Relaxed structures from a DFT study of these cases:
- the reaction MoO2Cl2 → MoO2Cl* + Cl* at a full inhibitor layer of (dimethylamino)trimethylsilane (bound by SiMe3(NMe2) + H* → SiC3H9* + C2H7N; 2.5 per nm²), less one molecule per cell, on amorphous HfO2 with 6.7 OH per nm²
- MoO2Cl2 adsorbed on a full inhibitor layer of (dimethylamino)trimethylsilane (bound by SiMe3(NMe2) + H* → SiC3H9* + C2H7N; 2.5 per nm²), less one molecule per cell, on amorphous HfO2 with 6.7 OH per nm²
- the reaction O-[C3H9Si]* + MoO2Cl2 → O-MoOCl2(O[C3H9Si])* at a full inhibitor layer of (dimethylamino)trimethylsilane (bound by SiMe3(NMe2) + H* → SiC3H9* + C2H7N; 2.5 per nm²) on amorphous HfO2 with 6.7 OH per nm²
- the reaction O-[C3H9Si]* + MoO2Cl2 → O-MoOCl2(O[C3H9Si])* at a full inhibitor layer of (dimethylamino)trimethylsilane (bound by SiMe3(NMe2) + H* → SiC3H9* + C2H7N; 2.5 per nm²), less one molecule per cell, on amorphous HfO2 with 6.7 OH per nm²
- the reaction O-H* + MoO2Cl2 → O-MoO2Cl* + HCl at a full inhibitor layer of (dimethylamino)trimethylsilane (bound by SiMe3(NMe2) + H* → SiC3H9* + C2H7N; 2.5 per nm²), less one molecule per cell, on amorphous HfO2 with 6.7 OH per nm²
- the reaction O-H* + MoO2Cl2 → O-MoO2Cl* + HCl at a full inhibitor layer of (dimethylamino)trimethylsilane (bound by SiMe3(NMe2) + H* → SiC3H9* + C2H7N; 2.5 per nm²) on amorphous HfO2 with 6.7 OH per nm²
- MoO2Cl2 adsorbed on a full inhibitor layer of (dimethylamino)trimethylsilane (bound by SiMe3(NMe2) + H* → SiC3H9* + C2H7N; 2.5 per nm²) on amorphous HfO2 with 6.7 OH per nm²
- the reaction MoO2Cl2 → MoO2Cl* + Cl* at a full inhibitor layer of (dimethylamino)trimethylsilane (bound by SiMe3(NMe2) + H* → SiC3H9* + C2H7N; 2.5 per nm²) on amorphous HfO2 with 6.7 OH per nm²

They can include metastable forms and reference structures, such as a clean host or a free molecule. Learned potentials proposed many of the starting structures, and made any amorphous part.

A slab (C6Cl2H30Hf28MoO65Si2), relaxed in r2SCAN+rVV10 with the first 49 atoms held:
134
Lattice="11.0452 0 0 -0.3012 10.8186 0 0 0 30" pbc="T T F"
H 3.936 6.808 6
O 4.147 7.473 6.655
H 0.503 1.544 7.021
H 2.618 3.776 7.005
O 1.034 0.885 7.479
O 1.971 3.436 7.627
H 6.892 8.544 7.691
O 1.544 9.102 7.87
O 9.528 8.735 8.066
Hf 3.057 7.979 8.209
H 4.377 10.627 8.22
O 2.018 6.307 8.3
O 4.565 9.685 8.312
O 6.901 8.257 8.61
Hf -0.088 9.996 8.559
O 10.165 4.413 8.75
Hf 2.333 1.742 8.914
O 4.261 1.958 8.916
Hf 1.026 4.792 8.981
H 6.879 6.044 8.958
O 9.872 0.572 9.287
O 6.962 5.309 9.578
O 7.571 2.533 9.751
Hf 8.725 8.243 9.782
O 1.72 0.124 9.932
Hf 5.617 9.168 10.042
O 1.548 3.061 10.13
Hf 8.717 4.309 10.109
O 3.958 7.954 10.117
Hf 5.618 2.347 10.356
O 9.403 6.454 10.389
O 10.53 9.066 10.431
O 5.564 0.263 10.567
Hf 8.797 1.012 10.78
O 7.66 9.826 10.836
O 0.983 5.385 10.872
O 5.046 4.194 10.951
O 6.887 7.56 10.973
O 9.74 2.813 11.216
Hf 6.206 5.764 11.69
O 1.466 8.172 11.661
Hf 0.733 10.249 11.7
Hf -0.152 6.857 11.828
Hf 0.517 3.438 11.92
O 7.726 4.499 11.956
O 4.279 2.079 12.061
O 6.846 1.814 12.203
Hf 3.387 7.977 12.179
O 5.192 9.052 12.168
O 9.973 0.188 12.243
O 1.008 1.49 12.341
O 4.186 6.127 12.356
Hf 5.182 0.304 12.646
O 10.274 5.039 12.574
O 2.78 10.194 12.569
Hf 4.045 3.95 12.83
Hf 7.41 8.68 12.762
O 9.401 8.116 12.87
O 2.073 4.03 13.15
O 6.791 6.854 13.455
O 6.748 10.456 13.472
Hf 7.451 3.156 13.578
O 5.792 4.347 13.661
O 0.428 9.897 13.741
O 0.419 6.843 13.904
Hf 10.767 1.073 13.966
O -0.049 3.15 14.175
O 3.03 8.095 14.231
O 8.84 1.79 14.303
Hf 10.272 5.134 14.554
O 4.205 10.815 14.551
Hf 2.256 10.075 14.739
O 3.839 2.741 14.779
O 8.287 4.719 14.798
O 6.463 1.864 14.917
Hf 10.175 8.637 14.889
O 7.825 8.697 14.982
Hf 7.857 0.196 15.15
O 1.536 1.216 15.066
Hf 1.88 3.312 15.096
H 5.673 5.054 15.058
O 3.239 5.19 15.174
Hf 7.503 6.599 15.318
Hf 1.938 6.79 15.331
O 9.552 10.559 15.303
O 9.511 6.783 15.553
O 0.778 5.01 15.803
Hf 4.818 1.447 15.938
O 1.04 8.626 15.85
O 5.813 5.52 15.961
O 3.071 10.809 16.688
O 6.549 0.237 16.785
Hf 4.128 4.867 17.006
H 10.598 2.444 17.181
O 2.553 3.412 17.158
O 2.929 6.663 17.178
O 9.701 8.833 17.242
O 5.166 3.008 17.343
H 2.722 0.128 17.383
H 0.503 0.987 17.473
O 7.518 7.027 17.485
H 6.319 10.49 17.566
H 6.055 3.108 17.714
C 0.188 1.935 17.915
H 2.914 7.234 17.948
H 7.711 5.152 18.055
Cl 8.174 3.958 18.28
Mo 8.537 8.224 18.34
H 0.205 5.067 18.411
Si 1.586 3.042 18.477
H 10.594 1.712 18.775
H 5.107 8.315 18.76
O 7.552 9.527 18.823
O 4.55 5.365 18.865
C 0.872 4.618 19.15
H 3.061 1.233 19.376
H 1.656 5.34 19.377
H 3.514 8.414 19.529
C 2.667 2.189 19.733
C 4.557 8.112 19.683
H 3.526 2.821 19.974
H 0.302 4.442 20.066
Cl 9.649 7.366 20.115
Si 4.707 6.311 20.193
H 7.187 6.066 20.275
H 4.957 8.777 20.453
H 2.116 1.995 20.657
C 6.361 5.968 20.978
H 2.401 6.292 21.185
H 6.391 4.942 21.355
C 3.392 5.936 21.469
H 3.318 4.863 21.663
H 6.559 6.638 21.818
H 3.654 6.422 22.413

A slab (C6ClH29Hf28MoO65Si2), relaxed in r2SCAN+rVV10 with the first 49 atoms held:
132
Lattice="11.0452 0 0 -0.3012 10.8186 0 0 0 30" pbc="T T F"
H 3.936 6.808 6
O 4.147 7.473 6.655
H 0.503 1.544 7.021
H 2.618 3.776 7.005
O 1.034 0.885 7.479
O 1.971 3.436 7.627
H 6.892 8.544 7.691
O 1.544 9.102 7.87
O 9.528 8.735 8.066
Hf 3.057 7.979 8.209
H 4.377 10.627 8.22
O 2.018 6.307 8.3
O 4.565 9.685 8.312
O 6.901 8.257 8.61
Hf -0.088 9.996 8.559
O 10.165 4.413 8.75
Hf 2.333 1.742 8.914
O 4.261 1.958 8.916
Hf 1.026 4.792 8.981
H 6.879 6.044 8.958
O 9.872 0.572 9.287
O 6.962 5.309 9.578
O 7.571 2.533 9.751
Hf 8.725 8.243 9.782
O 1.72 0.124 9.932
Hf 5.617 9.168 10.042
O 1.548 3.061 10.13
Hf 8.717 4.309 10.109
O 3.958 7.954 10.117
Hf 5.618 2.347 10.356
O 9.403 6.454 10.389
O 10.53 9.066 10.431
O 5.564 0.263 10.567
Hf 8.797 1.012 10.78
O 7.66 9.826 10.836
O 0.983 5.385 10.872
O 5.046 4.194 10.951
O 6.887 7.56 10.973
O 9.74 2.813 11.216
Hf 6.206 5.764 11.69
O 1.466 8.172 11.661
Hf 0.733 10.249 11.7
Hf -0.152 6.857 11.828
Hf 0.517 3.438 11.92
O 7.726 4.499 11.956
O 4.279 2.079 12.061
O 6.846 1.814 12.203
Hf 3.387 7.977 12.179
O 5.192 9.052 12.168
O 9.972 0.187 12.244
O 1.006 1.49 12.342
O 4.187 6.126 12.355
Hf 5.185 0.304 12.643
O 10.275 5.04 12.576
O 2.779 10.192 12.568
Hf 4.044 3.952 12.829
Hf 7.415 8.681 12.761
O 9.406 8.11 12.864
O 2.073 4.019 13.148
O 6.789 6.857 13.458
O 6.747 10.458 13.464
Hf 7.457 3.154 13.576
O 5.796 4.345 13.653
O 0.427 9.898 13.742
O 0.42 6.844 13.911
Hf 10.769 1.073 13.969
O -0.051 3.152 14.177
O 3.028 8.094 14.234
O 8.842 1.786 14.3
O 4.206 10.81 14.547
Hf 10.269 5.137 14.557
Hf 2.254 10.07 14.737
O 3.845 2.754 14.798
O 8.289 4.706 14.82
O 6.462 1.864 14.909
Hf 10.17 8.637 14.892
H 5.693 5.02 15.032
O 7.846 8.711 14.955
Hf 7.863 0.19 15.143
O 1.535 1.221 15.072
Hf 1.875 3.315 15.097
O 3.232 5.197 15.153
Hf 7.495 6.601 15.326
Hf 1.934 6.794 15.343
O 9.56 10.565 15.317
O 9.502 6.782 15.556
O 0.773 5.011 15.812
Hf 4.819 1.436 15.932
O 5.822 5.483 15.943
O 1.042 8.628 15.853
O 3.064 10.81 16.68
O 6.553 0.242 16.775
Hf 4.137 4.851 16.975
H 10.493 2.802 17.208
O 2.556 3.409 17.158
O 2.935 6.628 17.19
O 9.713 8.811 17.263
H 2.699 0.15 17.355
H 0.256 1.237 17.389
O 5.183 2.987 17.351
O 7.398 7.203 17.396
H 6.35 10.512 17.566
H 6.064 3.078 17.729
C 0.043 2.185 17.89
H 2.899 7.105 18.021
Mo 8.469 8.278 18.318
Si 1.578 3.077 18.479
H 0.566 5.316 18.603
H 10.451 1.969 18.754
O 4.561 5.332 18.84
O 7.577 9.651 18.801
H 7.544 4.843 18.906
H 2.67 0.968 19.295
C 1.1 4.672 19.306
C 2.562 1.999 19.641
H 1.98 5.211 19.667
H 3.565 2.412 19.76
H 6.921 3.425 19.777
C 7.095 4.504 19.844
H 5.987 7.801 19.768
Cl 9.425 7.274 20.115
H 0.445 4.484 20.16
Si 5.482 5.399 20.187
H 2.096 1.96 20.629
H 7.832 4.655 20.634
C 5.731 7.194 20.638
H 4.798 7.602 21.038
H 6.505 7.338 21.396
H 4.555 3.482 21.501
C 4.621 4.565 21.621
H 3.607 4.95 21.751
H 5.165 4.759 22.55

A slab (C6Cl2H30Hf28MoO65Si2), relaxed in r2SCAN+rVV10 with the first 49 atoms held:
134
Lattice="11.0452 0 0 -0.3012 10.8186 0 0 0 30" pbc="T T F"
H 3.936 6.808 6
O 4.147 7.473 6.655
H 0.503 1.544 7.021
H 2.618 3.776 7.005
O 1.034 0.885 7.479
O 1.971 3.436 7.627
H 6.892 8.544 7.691
O 1.544 9.102 7.87
O 9.528 8.735 8.066
Hf 3.057 7.979 8.209
H 4.377 10.627 8.22
O 2.018 6.307 8.3
O 4.565 9.685 8.312
O 6.901 8.257 8.61
Hf -0.088 9.996 8.559
O 10.165 4.413 8.75
Hf 2.333 1.742 8.914
O 4.261 1.958 8.916
Hf 1.026 4.792 8.981
H 6.879 6.044 8.958
O 9.872 0.572 9.287
O 6.962 5.309 9.578
O 7.571 2.533 9.751
Hf 8.725 8.243 9.782
O 1.72 0.124 9.932
Hf 5.617 9.168 10.042
O 1.548 3.061 10.13
Hf 8.717 4.309 10.109
O 3.958 7.954 10.117
Hf 5.618 2.347 10.356
O 9.403 6.454 10.389
O 10.53 9.066 10.431
O 5.564 0.263 10.567
Hf 8.797 1.012 10.78
O 7.66 9.826 10.836
O 0.983 5.385 10.872
O 5.046 4.194 10.951
O 6.887 7.56 10.973
O 9.74 2.813 11.216
Hf 6.206 5.764 11.69
O 1.466 8.172 11.661
Hf 0.733 10.249 11.7
Hf -0.152 6.857 11.828
Hf 0.517 3.438 11.92
O 7.726 4.499 11.956
O 4.279 2.079 12.061
O 6.846 1.814 12.203
Hf 3.387 7.977 12.179
O 5.192 9.052 12.168
O 9.969 0.183 12.252
O 0.996 1.502 12.355
O 4.188 6.134 12.36
O 10.283 5.049 12.602
O 2.797 10.188 12.559
Hf 5.182 0.302 12.671
Hf 7.397 8.73 12.74
Hf 4.011 3.949 12.793
O 9.42 8.115 12.794
O 2.04 4.065 13.16
O 6.819 6.881 13.422
Hf 7.426 3.123 13.613
O 5.774 4.328 13.623
O 6.71 10.454 13.55
O 0.44 9.923 13.722
O 0.405 6.866 13.917
Hf 10.763 1.082 13.989
O -0.068 3.171 14.217
O 2.999 8.117 14.248
O 8.823 1.762 14.278
O 4.448 0.123 14.565
Hf 10.262 5.143 14.587
O 3.791 2.805 14.67
Hf 10.165 8.611 14.744
Hf 2.246 10.093 14.732
O 8.281 4.725 14.814
H 5.664 5.141 14.828
O 7.952 8.708 14.869
O 1.532 1.267 15.073
O 6.427 1.787 15.067
Hf 1.863 3.365 15.109
O 3.209 5.253 15.179
Hf 7.91 0.181 15.259
Hf 7.525 6.668 15.273
O 9.612 10.522 15.347
Hf 1.899 6.852 15.39
O 9.534 6.828 15.626
O 5.767 5.685 15.705
O 0.782 5.04 15.852
O 0.964 8.646 15.861
Hf 4.636 1.602 15.966
O 2.992 10.762 16.621
O 6.395 10.019 16.755
Hf 4.256 5.044 16.897
O 5.424 3.349 17.001
H 6.389 3.345 16.998
H 6.641 8.461 17.011
O 2.847 3.322 17.126
O 2.977 6.758 17.214
O 6.915 7.519 17.165
H 0.25 1.587 17.385
H 10.715 3.264 17.409
H 2.409 10.808 17.384
Cl 8.202 1.478 17.542
H 6.206 7.035 17.683
H 3.111 7.391 17.926
C 0.222 2.509 17.974
O 5.123 1.08 18.14
H 8 4.417 18.094
O 5.277 5.882 18.444
Mo 5.917 10.587 18.419
Si 1.902 3.077 18.51
H 8.502 6.03 18.63
H 1.238 5.443 18.831
H 10.663 2.288 18.858
C 8.014 5.105 18.945
O 4.966 9.281 18.924
H 2.627 0.785 19.262
C 1.791 4.705 19.414
C 2.609 1.799 19.667
H 5.613 3.048 19.723
H 8.653 4.639 19.701
H 2.766 5.133 19.67
Si 6.308 5.419 19.662
H 3.617 2.034 20.004
Cl 7.163 10.786 20.333
H 1.258 4.552 20.357
H 1.957 1.776 20.546
C 5.68 3.855 20.456
H 6.798 7.713 20.47
H 4.695 3.996 20.908
C 6.401 6.796 20.911
H 6.359 3.527 21.248
H 5.413 7.031 21.313
H 7.048 6.523 21.748

A slab (C6H30Hf28O63Si2), relaxed in r2SCAN+rVV10 with the first 49 atoms held:
129
Lattice="11.0452 0 0 -0.3012 10.8186 0 0 0 30" pbc="T T F"
H 3.936 6.808 6
O 4.147 7.473 6.655
H 0.503 1.544 7.021
H 2.618 3.776 7.005
O 1.034 0.885 7.479
O 1.971 3.436 7.627
H 6.892 8.544 7.691
O 1.544 9.102 7.87
O 9.528 8.735 8.066
Hf 3.057 7.979 8.209
H 4.377 10.627 8.22
O 2.018 6.307 8.3
O 4.565 9.685 8.312
O 6.901 8.257 8.61
Hf -0.088 9.996 8.559
O 10.165 4.413 8.75
Hf 2.333 1.742 8.914
O 4.261 1.958 8.916
Hf 1.026 4.792 8.981
H 6.879 6.044 8.958
O 9.872 0.572 9.287
O 6.962 5.309 9.578
O 7.571 2.533 9.751
Hf 8.725 8.243 9.782
O 1.72 0.124 9.932
Hf 5.617 9.168 10.042
O 1.548 3.061 10.13
Hf 8.717 4.309 10.109
O 3.958 7.954 10.117
Hf 5.618 2.347 10.356
O 9.403 6.454 10.389
O 10.53 9.066 10.431
O 5.564 0.263 10.567
Hf 8.797 1.012 10.78
O 7.66 9.826 10.836
O 0.983 5.385 10.872
O 5.046 4.194 10.951
O 6.887 7.56 10.973
O 9.74 2.813 11.216
Hf 6.206 5.764 11.69
O 1.466 8.172 11.661
Hf 0.733 10.249 11.7
Hf -0.152 6.857 11.828
Hf 0.517 3.438 11.92
O 7.726 4.499 11.956
O 4.279 2.079 12.061
O 6.846 1.814 12.203
Hf 3.387 7.977 12.179
O 5.192 9.052 12.168
O 9.965 0.176 12.263
O 0.996 1.491 12.349
O 4.18 6.122 12.351
Hf 5.16 0.3 12.628
O 10.291 5.043 12.6
O 2.785 10.188 12.552
Hf 7.385 8.704 12.742
Hf 4.043 3.957 12.823
O 9.408 8.103 12.792
O 2.074 3.992 13.153
O 6.75 6.897 13.472
O 6.701 10.471 13.481
Hf 7.493 3.151 13.591
O 5.812 4.312 13.607
O 0.446 9.914 13.732
O 0.382 6.885 13.924
Hf 10.787 1.071 13.993
O -0.058 3.161 14.212
O 3.001 8.112 14.243
O 8.861 1.743 14.272
O 4.469 0.065 14.529
Hf 10.233 5.162 14.585
O 8.292 4.707 14.824
Hf 10.146 8.614 14.75
O 7.945 8.78 14.836
Hf 2.249 10.084 14.757
O 3.88 2.8 14.876
H 5.794 4.889 14.948
O 6.546 1.903 15.045
Hf 7.898 0.153 15.142
O 1.558 1.235 15.081
Hf 1.873 3.339 15.114
O 3.224 5.233 15.117
Hf 7.43 6.712 15.375
Hf 1.905 6.822 15.378
O 9.621 10.536 15.401
O 9.467 6.852 15.629
O 0.766 5.046 15.814
O 5.88 5.336 15.872
O 0.99 8.639 15.869
Hf 4.86 1.425 15.957
O 6.506 -0.001 16.694
O 3.096 10.773 16.69
Hf 4.188 4.84 16.885
O 6.653 7.691 16.943
H 6.068 9.91 17.016
O 2.54 3.456 17.174
O 2.931 6.579 17.205
H 0.033 1.588 17.299
H 10.393 3.23 17.347
H 2.779 0.065 17.418
O 5.13 2.949 17.454
H 6.043 7.218 17.523
H 6.04 3.09 17.738
C 10.965 2.489 17.911
H 3.025 7.089 18.011
H 8.035 5.282 18.203
Si 1.567 3.152 18.494
O 4.986 5.623 18.545
H 10.363 2.212 18.783
H 7.63 3.679 18.833
H 0.841 5.483 18.838
C 7.689 4.742 19.09
H 2.155 0.843 19.254
H 3.491 1.972 19.527
C 1.34 4.731 19.454
C 2.405 1.862 19.561
H 6.889 7.797 19.732
H 8.478 4.829 19.844
H 2.299 5.14 19.783
Si 6.081 5.458 19.752
H 0.73 4.556 20.344
C 6.439 7.139 20.479
H 2.092 1.958 20.604
H 5.203 3.318 20.637
H 5.522 7.614 20.839
C 5.392 4.311 21.054
H 7.13 7.069 21.324
H 4.447 4.688 21.454
H 6.083 4.191 21.893

A slab (C6Cl2H30Hf28MoO65Si2), relaxed in r2SCAN+rVV10 with the first 49 atoms held:
134
Lattice="11.0452 0 0 -0.3012 10.8186 0 0 0 30" pbc="T T F"
H 3.936 6.808 6
O 4.147 7.473 6.655
H 0.503 1.544 7.021
H 2.618 3.776 7.005
O 1.034 0.885 7.479
O 1.971 3.436 7.627
H 6.892 8.544 7.691
O 1.544 9.102 7.87
O 9.528 8.735 8.066
Hf 3.057 7.979 8.209
H 4.377 10.627 8.22
O 2.018 6.307 8.3
O 4.565 9.685 8.312
O 6.901 8.257 8.61
Hf -0.088 9.996 8.559
O 10.165 4.413 8.75
Hf 2.333 1.742 8.914
O 4.261 1.958 8.916
Hf 1.026 4.792 8.981
H 6.879 6.044 8.958
O 9.872 0.572 9.287
O 6.962 5.309 9.578
O 7.571 2.533 9.751
Hf 8.725 8.243 9.782
O 1.72 0.124 9.932
Hf 5.617 9.168 10.042
O 1.548 3.061 10.13
Hf 8.717 4.309 10.109
O 3.958 7.954 10.117
Hf 5.618 2.347 10.356
O 9.403 6.454 10.389
O 10.53 9.066 10.431
O 5.564 0.263 10.567
Hf 8.797 1.012 10.78
O 7.66 9.826 10.836
O 0.983 5.385 10.872
O 5.046 4.194 10.951
O 6.887 7.56 10.973
O 9.74 2.813 11.216
Hf 6.206 5.764 11.69
O 1.466 8.172 11.661
Hf 0.733 10.249 11.7
Hf -0.152 6.857 11.828
Hf 0.517 3.438 11.92
O 7.726 4.499 11.956
O 4.279 2.079 12.061
O 6.846 1.814 12.203
Hf 3.387 7.977 12.179
O 5.192 9.052 12.168
O 9.962 0.162 12.261
O 0.984 1.479 12.336
O 4.176 6.114 12.333
O 2.796 10.168 12.546
Hf 5.172 0.303 12.631
O 10.296 5.044 12.6
Hf 7.39 8.692 12.749
Hf 4.029 3.992 12.769
O 9.412 8.103 12.776
O 2.088 3.871 13.157
O 6.787 6.864 13.476
O 6.695 10.457 13.487
Hf 7.486 3.143 13.616
O 5.773 4.27 13.609
O 0.457 9.907 13.731
O 0.393 6.889 13.917
Hf 10.788 1.066 13.987
O 8.863 1.735 14.24
O -0.078 3.16 14.219
O 3.011 8.097 14.243
O 4.413 0.172 14.51
Hf 10.191 5.176 14.583
Hf 10.151 8.605 14.739
Hf 2.255 10.082 14.746
O 8.263 4.695 14.809
O 7.981 8.791 14.832
H 5.782 4.898 14.896
O 3.181 5.175 15.019
Hf 7.921 0.147 15.134
O 1.575 1.231 15.066
O 6.566 1.886 15.085
Hf 1.825 3.326 15.146
O 3.907 2.873 15.258
Hf 1.91 6.809 15.382
Hf 7.36 6.753 15.427
O 9.644 10.539 15.397
O 9.434 6.866 15.586
O 0.735 5.072 15.796
O 5.835 5.319 15.842
O 1.002 8.607 15.88
Hf 4.951 1.304 16.08
O 6.02 8.007 16.349
H 5.171 7.631 16.609
O 6.203 10.66 16.626
Hf 4.16 4.566 16.71
H 6.039 9.671 16.683
O 3.117 10.654 16.693
H 10.238 2.955 17.101
O 3.132 6.46 17.143
O 2.338 3.562 17.238
H 0.083 1.44 17.361
H 2.524 10.682 17.449
O 5.006 2.763 17.588
O 7.694 6.23 17.707
C 10.832 2.386 17.825
H 3.065 6.821 18.031
H 5.733 2.896 18.227
H 0.264 5.613 18.376
Si 1.249 3.35 18.478
O 5.16 5.271 18.553
H 10.155 2.154 18.653
H 4.661 10.161 18.697
Mo 6.727 5.893 19.073
C 0.681 4.984 19.167
Cl 7.438 3.582 19.265
H 2.381 1.357 19.432
O 6.09 7.567 19.531
H 2.831 8.104 19.583
H 6.064 10.679 19.634
H 1.492 5.532 19.654
C 5.073 10.226 19.706
C 2.129 2.358 19.793
H -0.103 4.829 19.914
H 3.066 2.842 20.083
H 4.737 0.076 20.292
H 3.467 6.681 20.442
C 3.41 7.772 20.451
Si 5.114 8.545 20.484
H 1.513 2.246 20.688
Cl 7.891 6.01 21.111
H 2.834 8.058 21.335
C 5.799 8.589 22.208
H 6.832 8.94 22.213
H 5.78 7.608 22.683
H 5.203 9.276 22.815
